Relaxed structures: Fm-3m HfN(100) on C2/m Ni3Sn4(100)

8 cells of HfN(100) on 4 of Ni3Sn4(100), with [01-1] along [011]; the film is strained by +3.2% and −0.1% in the plane and −0.3% along its normal. The learned potential PET-MAD placed the film on the substrate, for up to three pairs of terminations. DFT then relaxed up to 6 Å on each side of the interface, with the rest of the substrate held and the rest of the film rigid, and the same atoms of each slab alone.

The interface (48 Hf, 48 N, 24 Ni and 32 Sn atoms), relaxed in r2SCAN+rVV10:
152
Lattice="4.0406 5.2005 0 -8.0812 10.401 0 0 0 38.4" pbc="T T F"
Sn -2.023 5.794 7.256
Sn 2.018 5.794 7.256
Sn -6.063 10.994 7.256
Sn -2.023 10.994 7.256
Sn -0.004 3.583 8.191
Sn -4.044 8.783 8.191
Sn -0.004 8.783 8.191
Sn -4.044 13.984 8.191
Ni -0.004 1.033 8.974
Ni -4.044 6.234 8.974
Ni -0.004 6.234 8.974
Ni -4.044 11.434 8.974
Ni -2.021 4.712 9.708
Ni 2.02 4.712 9.708
Ni -6.061 9.912 9.708
Ni -2.021 9.912 9.708
Sn -2.023 7.347 10.155
Sn 2.018 7.347 10.155
Sn -6.064 12.547 10.155
Sn -2.023 12.547 10.155
Sn -0.001 4.986 11.323
Sn -4.042 10.187 11.323
Sn -0.001 10.187 11.323
Sn -4.042 15.387 11.323
Ni -2.021 3.622 12.2
Ni 2.019 3.622 12.2
Ni -6.062 8.822 12.2
Ni -2.021 8.822 12.2
Sn -4.085 7.444 13.013
Sn -0.009 2.227 13.051
Sn 0.026 7.466 13.069
Sn -4.017 12.597 13.069
Sn -2.065 5.148 14.152
Sn 2.058 5.096 14.171
Sn -6.07 10.346 14.201
Sn -1.921 10.306 14.278
Ni -2.06 7.776 14.546
Ni -6.037 12.97 14.746
Ni 2.008 7.794 14.762
Ni -6.07 7.87 14.769
Ni -0.004 6.116 15.278
Ni -0.048 1.051 15.422
Ni -3.978 6.385 15.414
Ni -4.014 11.44 15.465
Sn -0.025 3.639 16.134
Sn -4.058 14.085 16.299
Sn -3.988 8.992 16.4
Sn -3.201 4.39 16.811
Sn -1.329 7.53 16.897
Sn 1.787 6.477 16.975
Sn -6.167 11.792 17.003
Sn -1.863 11.842 16.963
Ni -0.69 5.159 18.021
Ni -0.213 0.336 18.063
Ni -3.533 6.789 18.055
Ni -3.973 11.195 18.088
Hf -0.558 2.64 19.712
Hf -4.129 13.64 19.724
Hf -3.127 4.538 19.819
Hf 1.454 5.226 19.774
Hf -1.083 7.195 19.835
Hf -3.638 9.071 19.776
Hf -6.145 11.017 19.834
N 1.693 2.964 19.919
N -0.837 4.896 19.92
N 1.188 7.52 19.949
N -5.912 8.758 19.945
Hf -1.626 11.672 19.861
N 3.717 5.514 19.951
N -3.377 6.822 19.959
N -1.362 9.43 19.956
N -3.88 11.351 19.969
N -0.577 2.615 21.972
N -3.115 4.56 22.03
N 1.432 5.212 22.003
N -1.09 7.156 22.045
N -3.632 9.096 22.017
N -6.15 11.055 22.04
N -4.131 13.651 21.995
Hf 1.686 2.94 22.116
Hf -0.827 4.88 22.103
Hf 3.701 5.532 22.108
Hf -3.374 6.833 22.125
Hf 1.197 7.491 22.133
Hf -5.91 8.772 22.138
Hf -3.886 11.37 22.124
N -1.605 11.701 22.061
Hf -1.354 9.424 22.15
Hf -0.588 2.607 24.332
Hf -3.112 4.55 24.336
Hf 1.434 5.209 24.33
Hf -1.091 7.161 24.34
Hf -3.626 9.104 24.341
Hf -6.154 11.059 24.338
Hf -1.606 11.708 24.344
Hf -4.131 13.661 24.338
N 1.682 2.932 24.38
N -0.843 4.887 24.362
N 3.702 5.535 24.363
N -3.367 6.827 24.371
N 1.179 7.479 24.389
N -5.897 8.782 24.39
N -1.35 9.433 24.396
N -3.878 11.384 24.369
N -0.591 2.608 26.592
Hf 1.682 2.933 26.592
N -3.116 4.558 26.592
Hf -0.843 4.883 26.592
N 1.429 5.208 26.592
Hf 3.702 5.533 26.592
Hf -3.369 6.833 26.592
N -1.096 7.158 26.592
Hf 1.177 7.483 26.592
Hf -5.894 8.783 26.592
N -3.621 9.108 26.592
Hf -1.348 9.433 26.592
N -6.147 11.059 26.592
Hf -3.874 11.384 26.592
N -1.601 11.709 26.592
N -4.126 13.659 26.592
Hf -0.589 2.608 28.833
Hf -3.115 4.558 28.833
Hf 1.431 5.208 28.833
Hf -1.094 7.158 28.833
Hf -3.62 9.108 28.833
Hf -6.145 11.059 28.833
Hf -1.6 11.709 28.833
Hf -4.125 13.659 28.833
N 1.684 2.932 28.859
N -0.841 4.882 28.859
N 3.704 5.532 28.859
N -3.367 6.833 28.859
N 1.179 7.483 28.859
N -5.892 8.783 28.859
N -1.347 9.433 28.859
N -3.872 11.383 28.859
Hf 1.685 2.933 30.981
Hf -0.841 4.883 30.981
Hf 3.705 5.533 30.981
Hf -3.366 6.833 30.981
Hf 1.18 7.483 30.981
Hf -5.891 8.783 30.981
Hf -1.346 9.433 30.981
Hf -3.871 11.383 30.981
N -0.589 2.607 31.165
N -3.114 4.557 31.165
N 1.432 5.207 31.165
N -1.094 7.158 31.165
N -3.619 9.108 31.165
N -6.144 11.058 31.165
N -1.599 11.708 31.165
N -4.124 13.658 31.165

The strained slab of Fm-3m HfN(100) alone (48 Hf and 48 N atoms), relaxed in r2SCAN+rVV10:
96
Lattice="4.0406 5.2005 0 -8.0812 10.401 0 0 0 25.6" pbc="T T F"
N 1.678 2.943 7.126
N -0.847 4.893 7.126
N 3.698 5.543 7.126
N -3.373 6.843 7.126
N 1.173 7.493 7.126
N -5.898 8.793 7.126
N -1.352 9.443 7.126
N -3.878 11.394 7.126
Hf -0.595 2.618 7.302
Hf -3.12 4.568 7.302
Hf 1.426 5.218 7.302
Hf -1.1 7.168 7.302
Hf -3.625 9.118 7.302
Hf -6.151 11.069 7.302
Hf -1.605 11.719 7.302
Hf -4.13 13.669 7.302
N -0.595 2.618 9.398
N -3.12 4.568 9.398
N 1.426 5.218 9.398
N -1.1 7.168 9.398
N -3.625 9.118 9.398
N -6.15 11.069 9.398
N -1.605 11.719 9.398
N -4.13 13.669 9.398
Hf 1.678 2.943 9.461
Hf -0.847 4.893 9.461
Hf 3.699 5.543 9.461
Hf -3.372 6.843 9.461
Hf 1.173 7.494 9.461
Hf -5.898 8.794 9.461
Hf -1.352 9.444 9.461
Hf -3.877 11.394 9.461
Hf -0.594 2.618 11.637
Hf -3.12 4.569 11.637
Hf 1.426 5.219 11.637
Hf -1.099 7.169 11.637
Hf -3.625 9.119 11.637
Hf -6.15 11.069 11.637
Hf -1.604 11.719 11.637
Hf -4.13 13.669 11.637
N 1.678 2.944 11.721
N -0.847 4.894 11.721
N 3.699 5.544 11.721
N -3.372 6.844 11.721
N 1.173 7.494 11.721
N -5.898 8.794 11.721
N -1.352 9.444 11.721
N -3.877 11.394 11.721
N -0.594 2.618 13.918
Hf 1.679 2.943 13.918
N -3.12 4.569 13.918
Hf -0.847 4.894 13.918
N 1.426 5.219 13.918
Hf 3.699 5.544 13.918
Hf -3.372 6.844 13.918
N -1.099 7.169 13.918
Hf 1.174 7.494 13.918
Hf -5.897 8.794 13.918
N -3.625 9.119 13.918
Hf -1.352 9.444 13.918
N -6.15 11.069 13.918
Hf -3.877 11.394 13.918
N -1.604 11.719 13.918
N -4.13 13.669 13.918
Hf -0.593 2.618 16.159
N 1.68 2.943 16.185
Hf -3.118 4.569 16.159
N -0.845 4.893 16.185
Hf 1.427 5.219 16.159
N 3.701 5.543 16.185
N -3.37 6.843 16.185
Hf -1.098 7.169 16.159
N 1.175 7.493 16.185
N -5.896 8.793 16.185
Hf -3.623 9.119 16.159
N -1.35 9.443 16.185
Hf -6.149 11.069 16.159
N -3.875 11.394 16.185
Hf -1.603 11.719 16.159
Hf -4.128 13.67 16.159
Hf 1.681 2.943 18.307
Hf -0.844 4.893 18.307
Hf 3.702 5.543 18.307
Hf -3.369 6.843 18.307
Hf 1.176 7.494 18.307
Hf -5.895 8.794 18.307
Hf -1.349 9.444 18.307
Hf -3.875 11.394 18.307
N -0.592 2.618 18.491
N -3.117 4.568 18.491
N 1.428 5.218 18.491
N -1.097 7.168 18.491
N -3.623 9.118 18.491
N -6.148 11.069 18.491
N -1.602 11.719 18.491
N -4.128 13.669 18.491

The interface (48 Hf, 48 N, 24 Ni and 32 Sn atoms), relaxed in r2SCAN+rVV10:
152
Lattice="4.0406 5.2005 0 -8.0812 10.401 0 0 0 38.4" pbc="T T F"
Sn -0.003 3.753 7.144
Sn -4.043 8.953 7.144
Sn -0.003 8.953 7.144
Sn -4.043 14.154 7.144
Ni 0 1.063 7.929
Ni -4.041 6.263 7.929
Ni 0 6.264 7.929
Ni -4.041 11.464 7.929
Ni -2.022 4.776 8.601
Ni 2.018 4.776 8.601
Ni -6.063 9.976 8.601
Ni -2.022 9.976 8.601
Sn -2.022 7.406 8.896
Sn 2.018 7.406 8.896
Sn -6.063 12.607 8.896
Sn -2.022 12.607 8.896
Sn -0.001 4.99 10.215
Sn -4.041 10.19 10.215
Sn -0.001 10.19 10.215
Sn -4.041 15.391 10.215
Ni -2.02 3.611 11.049
Ni 2.02 3.611 11.049
Ni -6.061 8.811 11.049
Ni -2.02 8.811 11.049
Sn 0 2.22 11.856
Sn -4.041 7.42 11.856
Sn 0 7.421 11.856
Sn -4.041 12.621 11.856
Sn -2.024 5.16 13.037
Sn 2.051 5.155 13.035
Sn -6.049 10.33 13.061
Sn -2.04 10.34 13.057
Ni -2.032 7.733 13.504
Ni 2.041 7.731 13.486
Ni -6.037 12.906 13.508
Ni -2.04 12.902 13.539
Ni 0.017 6.295 14.329
Ni 0.039 1.073 14.401
Ni -4.05 6.259 14.379
Ni -4.053 11.438 14.476
Sn 0.031 3.667 14.793
Sn -4.056 8.824 14.895
Sn 0.019 8.862 14.853
Sn -4.046 14.044 14.851
Sn -2.011 6.595 16.023
Sn 2.073 6.631 16.006
Sn -6.066 11.736 16.112
Sn -2.04 11.665 16.084
Ni 0.075 5.269 16.72
Ni -4.01 5.197 16.879
Ni -4.013 15.546 16.866
Ni -4.099 10.272 16.983
Sn -1.943 3.912 17.409
Sn 1.944 3.883 17.457
Sn -1.973 9.043 17.546
Sn -6.156 8.966 17.624
Hf -3.615 5.017 19.783
Hf -4.051 9.623 19.829
Hf 0.93 5.696 19.907
Hf -6.595 11.592 19.932
Hf -4.541 14.222 19.909
Hf -1.08 3.087 20.035
N 3.224 6.082 20.045
N -3.851 7.295 20.042
Hf -1.585 7.593 20.021
N -4.334 11.914 20.018
Hf -2.054 12.195 19.953
N 1.129 3.397 20.093
N -1.331 5.422 20.09
N 0.642 7.924 20.071
N -6.339 9.367 20.11
N -1.806 10.019 20.123
N -3.596 5.057 22.147
N 0.951 5.71 22.128
N -4.086 9.622 22.139
N -6.614 11.579 22.126
N -2.074 12.23 22.143
N -4.589 14.17 22.142
N -1.081 3.107 22.194
Hf -3.853 7.324 22.246
N -1.589 7.665 22.187
Hf -6.341 9.297 22.249
Hf -4.338 11.896 22.238
Hf 1.224 3.455 22.254
Hf -1.335 5.378 22.27
Hf 3.229 6.032 22.261
Hf 0.683 7.977 22.26
Hf -1.819 9.94 22.252
Hf -1.072 3.117 24.464
N 1.207 3.44 24.518
Hf -3.598 5.069 24.476
N -1.326 5.389 24.525
Hf 0.954 5.71 24.459
N 3.228 6.043 24.522
N -3.844 7.347 24.514
Hf -1.578 7.668 24.467
N 0.701 7.997 24.522
N -6.368 9.298 24.513
Hf -4.098 9.625 24.468
N -1.826 9.943 24.516
Hf -6.614 11.569 24.457
N -4.346 11.896 24.512
Hf -2.078 12.226 24.46
Hf -4.599 14.171 24.459
N -1.067 3.12 26.726
Hf 1.205 3.445 26.726
N -3.593 5.07 26.726
Hf -1.32 5.395 26.726
N 0.953 5.72 26.726
Hf 3.226 6.046 26.726
Hf -3.845 7.346 26.726
N -1.572 7.671 26.726
Hf 0.7 7.996 26.726
Hf -6.371 9.296 26.726
N -4.098 9.621 26.726
Hf -1.825 9.946 26.726
N -6.623 11.571 26.726
Hf -4.35 11.896 26.726
N -2.078 12.221 26.726
N -4.603 14.171 26.726
Hf -1.066 3.12 28.967
N 1.207 3.445 28.993
Hf -3.591 5.07 28.967
N -1.318 5.395 28.993
Hf 0.954 5.721 28.967
N 3.228 6.045 28.993
N -3.843 7.345 28.993
Hf -1.571 7.671 28.967
N 0.702 7.995 28.993
N -6.369 9.295 28.993
Hf -4.096 9.621 28.967
N -1.823 9.945 28.993
Hf -6.622 11.571 28.967
N -4.348 11.895 28.993
Hf -2.076 12.221 28.967
Hf -4.601 14.171 28.967
Hf 1.208 3.445 31.115
Hf -1.317 5.395 31.115
Hf 3.228 6.045 31.115
Hf -3.843 7.345 31.115
Hf 0.703 7.995 31.115
Hf -6.368 9.296 31.115
Hf -1.822 9.946 31.115
Hf -4.348 11.896 31.115
N -1.065 3.12 31.299
N -3.591 5.07 31.299
N 0.955 5.72 31.299
N -1.57 7.67 31.299
N -4.096 9.62 31.299
N -6.621 11.57 31.299
N -2.075 12.221 31.299
N -4.601 14.171 31.299

The interface (48 Hf, 48 N, 24 Ni and 32 Sn atoms), relaxed in r2SCAN+rVV10:
152
Lattice="4.0406 5.2005 0 -8.0812 10.401 0 0 0 38.4" pbc="T T F"
Sn -2.022 3.26 7.131
Sn 2.019 3.26 7.131
Sn -6.062 8.461 7.131
Sn -2.022 8.461 7.131
Ni -0.002 2.052 8.048
Ni -4.043 7.253 8.048
Ni -0.002 7.253 8.048
Ni -4.043 12.453 8.048
Sn -2.021 5.788 8.713
Sn 2.02 5.788 8.713
Sn -6.061 10.989 8.713
Sn -2.021 10.989 8.713
Sn -0.001 3.597 9.928
Sn -4.042 8.798 9.928
Sn -0.001 8.798 9.928
Sn -4.042 13.998 9.928
Ni -0.002 0.982 10.473
Ni -4.043 6.183 10.473
Ni -0.002 6.183 10.473
Ni -4.043 11.383 10.473
Ni -2.021 4.711 11.242
Ni 2.02 4.711 11.242
Ni -6.062 9.911 11.242
Ni -2.021 9.911 11.242
Sn -2.023 7.305 11.756
Sn 2.017 7.305 11.756
Sn -6.064 12.505 11.756
Sn -2.023 12.505 11.756
Sn 0.006 4.998 12.926
Sn -4.039 10.214 12.92
Sn 0.011 10.22 12.924
Sn -4.048 15.405 12.929
Ni -2.01 3.613 13.779
Ni 2.02 3.596 13.794
Ni -6.065 8.829 13.778
Ni -2.004 8.842 13.763
Sn -0.006 2.197 14.606
Sn -4.029 7.442 14.555
Sn 0.013 7.419 14.567
Sn -4.039 12.608 14.577
Sn -2.005 5.124 15.823
Sn 2.007 5.109 15.832
Sn -6.041 10.359 15.827
Sn -1.96 10.378 15.82
Ni -2.014 7.744 16.207
Ni -2.005 12.959 16.234
Ni 2.036 7.66 16.318
Ni -6.049 12.893 16.32
Ni -0.01 6.19 16.941
Ni -3.952 6.271 17.013
Ni -0.013 0.908 17.07
Ni -3.961 11.408 17.056
Sn 0.031 8.793 17.409
Sn 0.008 3.53 17.478
Sn -3.972 8.834 17.466
Sn -4.003 13.924 17.531
Hf 1.927 2.878 19.838
Hf -3.069 6.783 19.833
Hf 1.452 7.462 19.822
Hf -3.623 11.331 19.755
Hf -0.079 0.352 19.866
Hf -5.644 8.715 19.942
Hf -0.539 4.909 19.959
N 1.732 5.222 20.024
N -0.849 7.1 20.046
N -3.268 9.102 20.038
Hf -1.065 9.444 19.985
N -5.884 11.024 20.009
N -1.353 11.665 20.017
N -3.845 13.61 20.021
N -0.359 2.52 20.089
N -2.754 4.589 20.055
N -0.054 0.298 22.116
N 1.956 2.902 22.078
N -0.545 4.859 22.149
N -3.092 6.808 22.089
N 1.455 7.457 22.093
N -5.618 8.755 22.111
N -1.055 9.408 22.148
N -3.601 11.351 22.09
Hf -0.312 2.572 22.216
Hf -2.818 4.543 22.22
Hf 1.727 5.189 22.213
Hf -0.813 7.129 22.225
Hf -3.345 9.084 22.21
Hf -5.863 11.035 22.205
Hf -1.333 11.677 22.221
Hf -3.869 13.616 22.206
Hf -0.054 0.296 24.428
Hf 1.969 2.9 24.419
Hf -0.555 4.852 24.43
Hf -3.086 6.804 24.426
Hf 1.46 7.453 24.431
Hf -5.612 8.752 24.41
Hf -1.063 9.406 24.421
Hf -3.598 11.354 24.429
N -0.308 2.577 24.482
N -2.834 4.524 24.483
N 1.713 5.176 24.478
N -0.811 7.132 24.483
N -3.34 9.079 24.476
N -5.864 11.025 24.475
N -1.32 11.679 24.482
N -3.841 13.627 24.471
N -0.055 0.302 26.687
Hf -0.307 2.577 26.687
N 1.965 2.902 26.687
Hf -2.833 4.528 26.687
N -0.56 4.853 26.687
Hf 1.713 5.178 26.687
N -3.085 6.803 26.687
Hf -0.812 7.128 26.687
N 1.46 7.453 26.687
N -5.611 8.753 26.687
Hf -3.338 9.078 26.687
N -1.065 9.403 26.687
Hf -5.863 11.028 26.687
N -3.59 11.353 26.687
Hf -1.318 11.678 26.687
Hf -3.843 13.629 26.687
Hf -0.053 0.302 28.928
Hf 1.967 2.903 28.928
Hf -0.558 4.853 28.928
Hf -3.084 6.803 28.928
Hf 1.462 7.453 28.928
Hf -5.609 8.753 28.928
Hf -1.063 9.403 28.928
Hf -3.589 11.353 28.928
N -0.305 2.577 28.954
N -2.831 4.527 28.954
N 1.715 5.177 28.954
N -0.81 7.127 28.954
N -3.336 9.077 28.954
N -5.861 11.027 28.954
N -1.316 11.678 28.954
N -3.841 13.628 28.954
Hf -0.305 2.577 31.076
Hf -2.83 4.527 31.076
Hf 1.716 5.177 31.076
Hf -0.81 7.128 31.076
Hf -3.335 9.078 31.076
Hf -5.861 11.028 31.076
Hf -1.315 11.678 31.076
Hf -3.84 13.628 31.076
N -0.053 0.302 31.26
N 1.968 2.902 31.26
N -0.558 4.852 31.26
N -3.083 6.802 31.26
N 1.463 7.452 31.26
N -5.608 8.752 31.26
N -1.063 9.402 31.26
N -3.588 11.353 31.26
